Relaxed structures from a DFT study of these cases, among others:
- tetrakis(dimethylamido)hafnium adsorbed on a full inhibitor layer of 1,2,4-triazole (bound by triazole → C2H3N3*; 3.8 per nm²) on bare Ru(0001)
- the reaction Hf(NMe2)4 → C8H23HfN4* + H* (by C-H scission; Hf(NMe2)4 = tetrakis(dimethylamido)hafnium) at a full inhibitor layer of 1,2,4-triazole (bound by triazole → C2H3N3*; 3.8 per nm²) on bare Ru(0001)
- the reaction [C2H2N3]H* + Hf(NMe2)4 → [C2H2N3]Hf(NMe2)3* + HNMe2 (Hf(NMe2)4 = tetrakis(dimethylamido)hafnium) at a full inhibitor layer of 1,2,4-triazole (bound by triazole → C2H3N3*; 3.8 per nm²) on bare Ru(0001)
- the reaction Hf(NMe2)4 → Hf(NMe2)3* + NMe2* (Hf(NMe2)4 = tetrakis(dimethylamido)hafnium) at a full inhibitor layer of 1,2,4-triazole (bound by triazole → C2H3N3*; 3.8 per nm²) on bare Ru(0001)
- tetrakis(dimethylamido)hafnium adsorbed on a full inhibitor layer of 1,2,4-triazole (bound by triazole → C2H3N3*; 3.8 per nm²), less one molecule per cell, on bare Ru(0001)
- the reaction [C2H2N3]H* + Hf(NMe2)4 → [C2H2N3]Hf(NMe2)3* + HNMe2 (Hf(NMe2)4 = tetrakis(dimethylamido)hafnium) at a full inhibitor layer of 1,2,4-triazole (bound by triazole → C2H3N3*; 3.8 per nm²), less one molecule per cell, on bare Ru(0001)
- the reaction Hf(NMe2)4 → Hf(NMe2)3* + NMe2* (Hf(NMe2)4 = tetrakis(dimethylamido)hafnium) at a full inhibitor layer of 1,2,4-triazole (bound by triazole → C2H3N3*; 3.8 per nm²), less one molecule per cell, on bare Ru(0001)
- the reaction Hf(NMe2)4 → Hf(NMe2)4* (between the inhibitors; Hf(NMe2)4 = tetrakis(dimethylamido)hafnium) at a full inhibitor layer of 1,2,4-triazole (bound by triazole → C2H3N3*; 3.8 per nm²), less one molecule per cell, on bare Ru(0001)

They can include metastable forms and reference structures, such as a clean host or a free molecule. Learned potentials proposed many of the starting structures, and made any amorphous part.

A slab (C18H39HfN19Ru100), relaxed in r2SCAN+rVV10 with the first 50 atoms held:
177
Lattice="13.485 0 0 -6.7425 11.6784 0 0 0 27.5" pbc="T T F"
Ru 0 1.557 6
Ru 2.697 1.557 6
Ru 5.394 1.557 6
Ru 8.091 1.557 6
Ru 10.788 1.557 6
Ru -1.349 3.893 6
Ru 1.348 3.893 6
Ru 4.045 3.893 6
Ru 6.742 3.893 6
Ru 9.439 3.893 6
Ru -2.697 6.229 6
Ru 0 6.229 6
Ru 2.697 6.229 6
Ru 5.394 6.229 6
Ru 8.091 6.229 6
Ru -4.046 8.564 6
Ru -1.349 8.564 6
Ru 1.348 8.564 6
Ru 4.045 8.564 6
Ru 6.742 8.564 6
Ru -5.394 10.9 6
Ru -2.697 10.9 6
Ru 0 10.9 6
Ru 2.697 10.9 6
Ru 5.394 10.9 6
Ru 1.348 0.779 8.126
Ru 4.045 0.779 8.126
Ru 6.742 0.779 8.126
Ru 9.439 0.779 8.126
Ru 12.136 0.779 8.126
Ru 0 3.114 8.126
Ru 2.697 3.114 8.126
Ru 5.394 3.114 8.126
Ru 8.091 3.114 8.126
Ru 10.788 3.114 8.126
Ru -1.349 5.45 8.126
Ru 1.348 5.45 8.126
Ru 4.045 5.45 8.126
Ru 6.742 5.45 8.126
Ru 9.439 5.45 8.126
Ru -2.697 7.786 8.126
Ru 0 7.786 8.126
Ru 2.697 7.786 8.126
Ru 5.394 7.786 8.126
Ru 8.091 7.786 8.126
Ru -4.046 10.121 8.126
Ru -1.349 10.121 8.126
Ru 1.348 10.121 8.126
Ru 4.045 10.121 8.126
Ru 6.742 10.121 8.126
Ru -0.026 1.572 10.243
Ru 2.699 1.565 10.239
Ru 1.347 3.896 10.244
Ru 4.052 3.9 10.241
Ru 6.748 3.902 10.244
Ru -2.686 6.223 10.23
Ru 8.094 6.241 10.24
Ru -4.069 8.562 10.234
Ru -5.4 10.902 10.241
Ru -2.709 10.882 10.214
Ru 2.679 10.896 10.247
Ru 5.384 10.91 10.227
Ru 5.413 1.551 10.257
Ru 8.078 1.551 10.262
Ru 10.796 1.571 10.262
Ru -1.348 3.889 10.293
Ru 9.46 3.874 10.258
Ru 0.011 6.228 10.263
Ru 2.704 6.235 10.252
Ru 5.391 6.231 10.251
Ru -1.351 8.58 10.253
Ru 1.339 8.569 10.251
Ru 4.037 8.56 10.251
Ru 6.738 8.554 10.254
Ru -0.02 10.906 10.255
Ru 12.099 0.725 12.324
Ru 1.358 0.784 12.296
Ru 4.023 0.783 12.302
Ru 9.419 0.802 12.275
Ru 2.709 3.122 12.255
Ru 5.415 3.116 12.279
Ru 8.108 3.117 12.271
Ru 4.07 5.383 12.343
Ru 9.459 5.417 12.255
Ru -1.309 5.502 12.313
Ru 1.361 5.471 12.332
Ru 6.784 5.488 12.3
Ru 8.078 7.748 12.34
Ru -2.734 7.804 12.285
Ru -0.033 7.761 12.298
Ru 5.314 7.785 12.343
Ru 2.681 7.857 12.318
Ru -4.121 10.123 12.309
Ru 1.283 10.125 12.31
Ru 6.751 10.106 12.265
Ru -1.409 10.163 12.325
Ru 4.083 10.18 12.299
Ru 6.739 0.818 12.408
Ru 0.003 3.082 12.358
Ru 10.808 3.138 12.426
N -3.059 10.994 13.765
N 4.787 11.241 14.012
N 7.534 6.667 14.141
C 1.621 2.148 14.244
N -0.673 6.807 14.2
H 6.586 10.011 14.218
C 3.241 0.467 14.337
H 2.53 2.802 14.319
N 5.484 3.099 14.341
N 9.317 5.225 14.295
N 1.324 5.575 14.349
N 5.094 7.728 14.346
N -2.655 7.935 14.349
N 2.835 8.335 14.349
H 9.664 0.533 14.426
N 1.845 0.804 14.355
N 6.74 1.111 14.373
N 4.098 4.931 14.374
N 1.164 9.913 14.358
N 10.907 3.501 14.529
N 0.435 2.81 14.553
H 0.713 3.807 14.638
H 6.705 7.076 14.628
C 5.887 10.675 14.789
C 10.543 0.09 14.929
H 3.413 5.446 14.927
C 8.323 5.892 14.867
C 0.395 6.234 14.901
C -1.629 7.421 14.939
H -3.312 8.439 14.93
H 0.617 10.576 14.904
C 6.171 2.078 14.983
C 4.755 3.999 15.009
C 10.13 4.398 15.028
C 4.023 7.974 14.978
C 1.991 9.139 15.006
H 3.852 0.937 15.114
H 6.496 11.457 15.247
H 10.958 0.867 15.582
H 5.498 9.992 15.552
H 3.422 10.983 15.596
H 9.038 2.233 15.885
H 8.135 5.763 15.938
H 0.368 6.408 15.983
H -1.504 7.469 16.023
H 6.186 2.144 16.083
H 4.686 3.916 16.099
H 10.059 4.537 16.115
H 3.989 7.97 16.08
H 2.061 9.188 16.097
Hf -1.157 2.78 16.206
H 1.634 3.919 16.825
H 1.705 1.827 16.876
H 1.522 0.081 16.984
C 9.2 2.242 16.962
N -0.283 1.173 17.182
N -0.385 4.383 17.222
N 10.571 2.535 17.303
C 1.148 1.038 17.38
H 8.885 1.259 17.353
H 8.505 2.982 17.398
C 1.026 4.468 17.546
H 1.377 5.512 17.52
H 6.177 10.796 17.585
H 11.464 0.121 17.73
H -2.205 5.246 17.831
C 12.541 0.103 17.898
H -0.804 6.339 17.898
C -1.137 5.298 18.052
H 1.404 1.076 18.451
H 1.243 4.08 18.553
C 10.715 2.555 18.75
H 12.719 0.176 18.982
H 11.758 2.697 19.041
H -1.007 5.087 19.124
H 10.368 1.616 19.206
H 10.122 3.367 19.2

A slab (C10H15N15Ru100), relaxed in r2SCAN+rVV10 with the first 50 atoms held:
140
Lattice="13.485 0 0 -6.7425 11.6784 0 0 0 25" pbc="T T F"
Ru 0 1.557 6
Ru 2.697 1.557 6
Ru 5.394 1.557 6
Ru 8.091 1.557 6
Ru 10.788 1.557 6
Ru -1.349 3.893 6
Ru 1.348 3.893 6
Ru 4.045 3.893 6
Ru 6.742 3.893 6
Ru 9.439 3.893 6
Ru -2.697 6.229 6
Ru 0 6.229 6
Ru 2.697 6.229 6
Ru 5.394 6.229 6
Ru 8.091 6.229 6
Ru -4.046 8.564 6
Ru -1.349 8.564 6
Ru 1.348 8.564 6
Ru 4.045 8.564 6
Ru 6.742 8.564 6
Ru -5.394 10.9 6
Ru -2.697 10.9 6
Ru 0 10.9 6
Ru 2.697 10.9 6
Ru 5.394 10.9 6
Ru 1.348 0.779 8.126
Ru 4.045 0.779 8.126
Ru 6.742 0.779 8.126
Ru 9.439 0.779 8.126
Ru 12.136 0.779 8.126
Ru 0 3.114 8.126
Ru 2.697 3.114 8.126
Ru 5.394 3.114 8.126
Ru 8.091 3.114 8.126
Ru 10.788 3.114 8.126
Ru -1.349 5.45 8.126
Ru 1.348 5.45 8.126
Ru 4.045 5.45 8.126
Ru 6.742 5.45 8.126
Ru 9.439 5.45 8.126
Ru -2.697 7.786 8.126
Ru 0 7.786 8.126
Ru 2.697 7.786 8.126
Ru 5.394 7.786 8.126
Ru 8.091 7.786 8.126
Ru -4.046 10.121 8.126
Ru -1.349 10.121 8.126
Ru 1.348 10.121 8.126
Ru 4.045 10.121 8.126
Ru 6.742 10.121 8.126
Ru -0.001 1.558 10.24
Ru 10.774 1.567 10.239
Ru 4.025 3.901 10.242
Ru 6.732 3.895 10.246
Ru -2.691 6.232 10.234
Ru 0.003 6.225 10.244
Ru 5.39 6.238 10.24
Ru 8.093 6.242 10.247
Ru 4.052 8.536 10.24
Ru -4.048 8.56 10.248
Ru -1.36 8.566 10.244
Ru -2.701 10.901 10.238
Ru -0.003 10.9 10.248
Ru 2.683 10.908 10.243
Ru 5.403 10.902 10.229
Ru 2.69 1.563 10.254
Ru 5.395 1.553 10.254
Ru 8.075 1.554 10.258
Ru -1.361 3.874 10.252
Ru 1.338 3.888 10.264
Ru 9.452 3.888 10.258
Ru 2.7 6.247 10.256
Ru 1.364 8.565 10.269
Ru 6.738 8.569 10.273
Ru -5.386 10.895 10.259
Ru 9.406 0.731 12.323
Ru 1.342 0.765 12.331
Ru 4.014 0.771 12.279
Ru 12.102 0.821 12.282
Ru 0.018 3.128 12.293
Ru 2.642 3.107 12.281
Ru 5.349 3.127 12.278
Ru 8.078 3.139 12.269
Ru -1.309 5.42 12.269
Ru 1.335 5.415 12.279
Ru 4.049 5.425 12.338
Ru 9.455 5.446 12.272
Ru 6.757 5.451 12.26
Ru 8.097 7.731 12.34
Ru -2.648 7.803 12.33
Ru -0.01 7.782 12.271
Ru -4.049 10.119 12.341
Ru -1.349 10.146 12.27
Ru 4.04 10.101 12.255
Ru 1.351 10.178 12.325
Ru 6.766 10.188 12.315
Ru 6.659 0.843 12.385
Ru 10.746 3.136 12.375
Ru 2.635 7.761 12.404
Ru 5.372 7.839 12.388
N 2.088 11.345 14.133
N -6.129 11.399 14.203
N 12.202 0.999 14.322
N 5.331 3.181 14.338
N 9.333 5.297 14.323
N 7.914 7.108 14.318
N 2.288 7.478 14.346
N -0.039 7.751 14.324
N -2.305 8.108 14.342
N 3.927 9.99 14.302
N -4.15 10.146 14.345
N 6.574 1.191 14.356
N 10.566 3.301 14.357
N 4.217 5.191 14.378
N 5.408 8.195 14.36
H 8.065 0.134 14.646
H 11.592 1.656 14.824
H 7.14 7.569 14.815
H -3.069 8.584 14.837
C 13.184 0.425 14.924
H 3.829 5.953 14.934
C 2.937 10.627 14.876
C -5.107 10.746 14.912
C 6.012 2.156 14.974
C 4.8 4.211 15.01
C 9.945 4.232 14.968
C 8.513 6.135 14.957
C 1.174 7.563 14.962
C -1.17 8.014 14.981
C 4.726 9.073 14.972
H -0.159 0.51 16.005
H 8.316 5.977 16.022
H 2.777 10.539 15.954
H -5.202 10.785 16.007
H 6.049 2.221 16.072
H 4.861 4.212 16.102
H 9.861 4.236 16.065
H 1.125 7.478 16.058
H -1.128 8.183 16.061
H 4.719 9.148 16.069

A slab (C18H39HfN19Ru100), relaxed in r2SCAN+rVV10 with the first 50 atoms held:
177
Lattice="13.485 0 0 -6.7425 11.6784 0 0 0 27.5" pbc="T T F"
Ru 0 1.557 6
Ru 2.697 1.557 6
Ru 5.394 1.557 6
Ru 8.091 1.557 6
Ru 10.788 1.557 6
Ru -1.349 3.893 6
Ru 1.348 3.893 6
Ru 4.045 3.893 6
Ru 6.742 3.893 6
Ru 9.439 3.893 6
Ru -2.697 6.229 6
Ru 0 6.229 6
Ru 2.697 6.229 6
Ru 5.394 6.229 6
Ru 8.091 6.229 6
Ru -4.046 8.564 6
Ru -1.349 8.564 6
Ru 1.348 8.564 6
Ru 4.045 8.564 6
Ru 6.742 8.564 6
Ru -5.394 10.9 6
Ru -2.697 10.9 6
Ru 0 10.9 6
Ru 2.697 10.9 6
Ru 5.394 10.9 6
Ru 1.348 0.779 8.126
Ru 4.045 0.779 8.126
Ru 6.742 0.779 8.126
Ru 9.439 0.779 8.126
Ru 12.136 0.779 8.126
Ru 0 3.114 8.126
Ru 2.697 3.114 8.126
Ru 5.394 3.114 8.126
Ru 8.091 3.114 8.126
Ru 10.788 3.114 8.126
Ru -1.349 5.45 8.126
Ru 1.348 5.45 8.126
Ru 4.045 5.45 8.126
Ru 6.742 5.45 8.126
Ru 9.439 5.45 8.126
Ru -2.697 7.786 8.126
Ru 0 7.786 8.126
Ru 2.697 7.786 8.126
Ru 5.394 7.786 8.126
Ru 8.091 7.786 8.126
Ru -4.046 10.121 8.126
Ru -1.349 10.121 8.126
Ru 1.348 10.121 8.126
Ru 4.045 10.121 8.126
Ru 6.742 10.121 8.126
Ru 5.398 1.554 10.248
Ru 6.737 3.892 10.242
Ru -2.69 6.228 10.233
Ru -0.003 6.23 10.233
Ru 5.383 6.237 10.242
Ru 8.087 6.239 10.234
Ru 4.05 8.541 10.244
Ru -4.044 8.556 10.242
Ru -1.358 8.566 10.238
Ru 6.733 8.564 10.249
Ru -2.696 10.903 10.229
Ru 0.003 10.903 10.243
Ru 2.688 10.915 10.246
Ru 5.398 10.922 10.243
Ru -0.009 1.565 10.271
Ru 2.687 1.55 10.256
Ru 8.081 1.557 10.26
Ru 10.778 1.567 10.277
Ru -1.351 3.86 10.271
Ru 1.332 3.877 10.252
Ru 4.03 3.901 10.252
Ru 9.448 3.88 10.255
Ru 2.705 6.244 10.264
Ru 1.368 8.564 10.259
Ru -5.385 10.894 10.252
Ru -1.337 5.448 12.249
Ru 6.756 5.446 12.249
Ru 1.338 5.452 12.243
Ru 9.432 5.451 12.246
Ru 1.344 0.712 12.323
Ru 4.02 0.758 12.27
Ru 2.683 3.092 12.271
Ru 5.366 3.125 12.278
Ru 8.087 3.134 12.272
Ru 4.071 5.435 12.345
Ru 8.08 7.737 12.31
Ru -2.639 7.793 12.32
Ru -0.003 7.801 12.267
Ru -4.028 10.106 12.32
Ru -1.351 10.143 12.256
Ru 4.042 10.116 12.266
Ru 1.352 10.174 12.304
Ru 6.764 10.16 12.282
Ru 9.394 0.741 12.354
Ru 6.657 0.835 12.375
Ru 12.104 0.827 12.363
Ru 0.04 3.128 12.384
Ru 10.761 3.158 12.404
Ru 2.64 7.778 12.405
Ru 5.371 7.845 12.38
N -6.186 11.122 14.15
N 2.014 11.265 14.128
H 1.274 5.342 14.213
N 5.318 3.149 14.341
H 2.492 3.464 14.284
N 9.35 5.407 14.288
N 7.905 7.187 14.305
N -0.012 7.887 14.324
N -2.3 8.06 14.341
N -4.138 9.993 14.321
N 3.9 9.968 14.309
N 6.405 1.064 14.36
N 4.359 5.24 14.388
N 2.316 7.646 14.37
N 5.375 8.162 14.366
N 12.199 0.86 14.48
N 10.859 3.613 14.468
N 0.392 3.436 14.618
H -0.519 5.35 14.583
H 1.205 11.657 14.631
H 1.805 1.863 14.747
C 0.44 4.871 14.806
H 7.135 7.649 14.809
H -3.086 8.544 14.807
C 13.06 0.005 14.916
C 1.727 2.935 14.915
C 8.551 6.263 14.945
C -5.203 10.404 14.855
C 2.848 10.515 14.863
C 5.877 2.049 14.974
C 4.894 4.225 15.014
C 10.154 4.566 14.982
H 4.106 6.049 14.954
C 1.206 7.788 14.975
C -1.16 8.091 14.975
C 4.677 9.026 14.977
H 8.783 2.264 15.241
H 10.407 0.749 15.786
H 0.74 5.166 15.822
Hf -1.229 2.575 15.888
H 2.045 3.171 15.944
H -5.426 10.229 15.916
H 2.616 10.312 15.913
H 8.433 6.142 16.027
H -1.128 8.313 16.047
H 6.329 11.387 15.971
H 5.846 2.083 16.075
H 5.003 4.238 16.104
H 10.192 4.765 16.052
H 1.151 7.804 16.077
H 4.634 9.075 16.076
H 1.586 0.768 16.322
C 8.854 1.926 16.274
H 8.109 1.141 16.436
N 10.21 1.42 16.531
H 8.62 2.758 16.939
C 1.236 0.921 17.337
N -0.008 1.663 17.409
N -1.647 3.988 17.408
H 0.443 4.249 17.588
H -0.498 5.753 17.715
C 10.267 0.705 17.812
H -5.593 11.604 17.806
H 11.232 0.211 17.91
H 2.038 1.444 17.884
H 9.786 3.859 17.868
H 2.722 11.64 17.893
C -0.493 4.678 17.958
C 10.694 4.356 18.204
H -2.985 5.444 18.187
H 10.159 1.416 18.632
C -0.303 1.769 18.83
H -1.216 2.327 19.012
H -0.464 4.597 19.056
H -0.412 0.771 19.288
H 10.84 4.093 19.267
H 0.518 2.262 19.376

A slab (C16H32HfN18Ru100), relaxed in r2SCAN+rVV10 with the first 50 atoms held:
167
Lattice="13.485 0 0 -6.7425 11.6784 0 0 0 27.5" pbc="T T F"
Ru 0 1.557 6
Ru 2.697 1.557 6
Ru 5.394 1.557 6
Ru 8.091 1.557 6
Ru 10.788 1.557 6
Ru -1.349 3.893 6
Ru 1.348 3.893 6
Ru 4.045 3.893 6
Ru 6.742 3.893 6
Ru 9.439 3.893 6
Ru -2.697 6.229 6
Ru 0 6.229 6
Ru 2.697 6.229 6
Ru 5.394 6.229 6
Ru 8.091 6.229 6
Ru -4.046 8.564 6
Ru -1.349 8.564 6
Ru 1.348 8.564 6
Ru 4.045 8.564 6
Ru 6.742 8.564 6
Ru -5.394 10.9 6
Ru -2.697 10.9 6
Ru 0 10.9 6
Ru 2.697 10.9 6
Ru 5.394 10.9 6
Ru 1.348 0.779 8.126
Ru 4.045 0.779 8.126
Ru 6.742 0.779 8.126
Ru 9.439 0.779 8.126
Ru 12.136 0.779 8.126
Ru 0 3.114 8.126
Ru 2.697 3.114 8.126
Ru 5.394 3.114 8.126
Ru 8.091 3.114 8.126
Ru 10.788 3.114 8.126
Ru -1.349 5.45 8.126
Ru 1.348 5.45 8.126
Ru 4.045 5.45 8.126
Ru 6.742 5.45 8.126
Ru 9.439 5.45 8.126
Ru -2.697 7.786 8.126
Ru 0 7.786 8.126
Ru 2.697 7.786 8.126
Ru 5.394 7.786 8.126
Ru 8.091 7.786 8.126
Ru -4.046 10.121 8.126
Ru -1.349 10.121 8.126
Ru 1.348 10.121 8.126
Ru 4.045 10.121 8.126
Ru 6.742 10.121 8.126
Ru 2.695 1.554 10.248
Ru 5.403 1.555 10.246
Ru 4.031 3.902 10.248
Ru 6.742 3.894 10.245
Ru -2.693 6.23 10.235
Ru -0.005 6.227 10.243
Ru 5.386 6.236 10.241
Ru 8.085 6.24 10.238
Ru 4.051 8.539 10.242
Ru -4.044 8.562 10.248
Ru -1.359 8.565 10.243
Ru -2.695 10.899 10.229
Ru 0.004 10.903 10.243
Ru 2.689 10.911 10.245
Ru 5.396 10.916 10.247
Ru -0.02 1.563 10.265
Ru 8.085 1.556 10.26
Ru 10.781 1.568 10.279
Ru -1.352 3.862 10.269
Ru 1.332 3.877 10.25
Ru 9.445 3.882 10.256
Ru 2.701 6.24 10.267
Ru 1.366 8.563 10.259
Ru 6.731 8.567 10.252
Ru -5.385 10.891 10.255
Ru 9.403 0.737 12.348
Ru 1.377 0.775 12.264
Ru 4.025 0.764 12.265
Ru 2.695 3.092 12.262
Ru 5.37 3.125 12.277
Ru 8.092 3.138 12.282
Ru -1.34 5.441 12.26
Ru 1.338 5.433 12.259
Ru 4.069 5.427 12.345
Ru 6.757 5.443 12.254
Ru 9.42 5.471 12.257
Ru 8.07 7.749 12.314
Ru -2.641 7.802 12.323
Ru -0.003 7.799 12.269
Ru -4.041 10.124 12.334
Ru -1.347 10.142 12.26
Ru 4.032 10.089 12.268
Ru 1.356 10.176 12.307
Ru 6.78 10.17 12.3
Ru 6.67 0.837 12.372
Ru 12.105 0.772 12.375
Ru 0.044 3.108 12.386
Ru 10.77 3.194 12.396
Ru 2.634 7.763 12.402
Ru 5.364 7.83 12.382
N 2.004 11.227 14.13
N 6.401 1.05 14.344
N 5.303 3.125 14.338
H 1.45 5.112 14.251
N 9.403 5.566 14.316
N 7.897 7.279 14.32
N -0.012 7.857 14.324
N -2.289 8.114 14.338
N 3.865 9.908 14.307
N -4.105 10.083 14.333
N 7.126 10.69 14.288
N 12.16 0.586 14.446
H 2.453 2.992 14.388
N 10.992 3.883 14.364
N 4.309 5.199 14.387
N 2.307 7.571 14.358
N 5.324 8.094 14.368
N 0.346 3.31 14.586
H -0.324 5.313 14.631
H 1.232 11.667 14.648
H 1.498 1.539 14.8
C 0.566 4.716 14.833
H 7.098 7.713 14.807
H -3.053 8.615 14.814
H 9.002 2.002 14.918
C -5.188 10.317 14.944
C 2.874 10.54 14.88
C 5.861 2.024 14.968
C 1.568 2.616 14.966
C 4.844 4.185 15.015
C 10.265 4.771 14.967
H 4.028 5.998 14.953
C 8.576 6.394 14.976
C 1.203 7.721 14.971
C -1.15 8.103 14.975
C 4.638 8.968 14.978
C 6.293 11.471 14.987
Hf 11.932 2.347 15.496
H 0.897 4.926 15.862
C 8.904 2.214 15.989
H 1.828 2.79 16.019
H -1.111 8.328 16.045
H -5.252 10.296 16.043
H 2.729 10.476 15.962
H 5.828 2.042 16.067
H 8.341 3.166 16.074
H 4.926 4.187 16.106
H 10.328 4.894 16.057
H 8.467 6.279 16.058
H 1.155 7.718 16.073
H 4.604 9.026 16.076
H 6.44 11.459 16.073
H 8.259 1.434 16.421
N 10.186 2.284 16.645
N -0.501 2.235 17.288
H 0.422 4.111 17.504
H 11.988 0.405 17.638
C 9.982 2.658 18.025
C 0.287 3.175 18.045
C 12.752 1.047 18.088
H 9.391 3.59 18.103
H 0.186 0.452 18.222
H 1.288 2.783 18.292
H 10.93 2.824 18.533
H 9.416 1.894 18.583
H -0.194 3.422 19.007
H 12.388 1.299 19.096
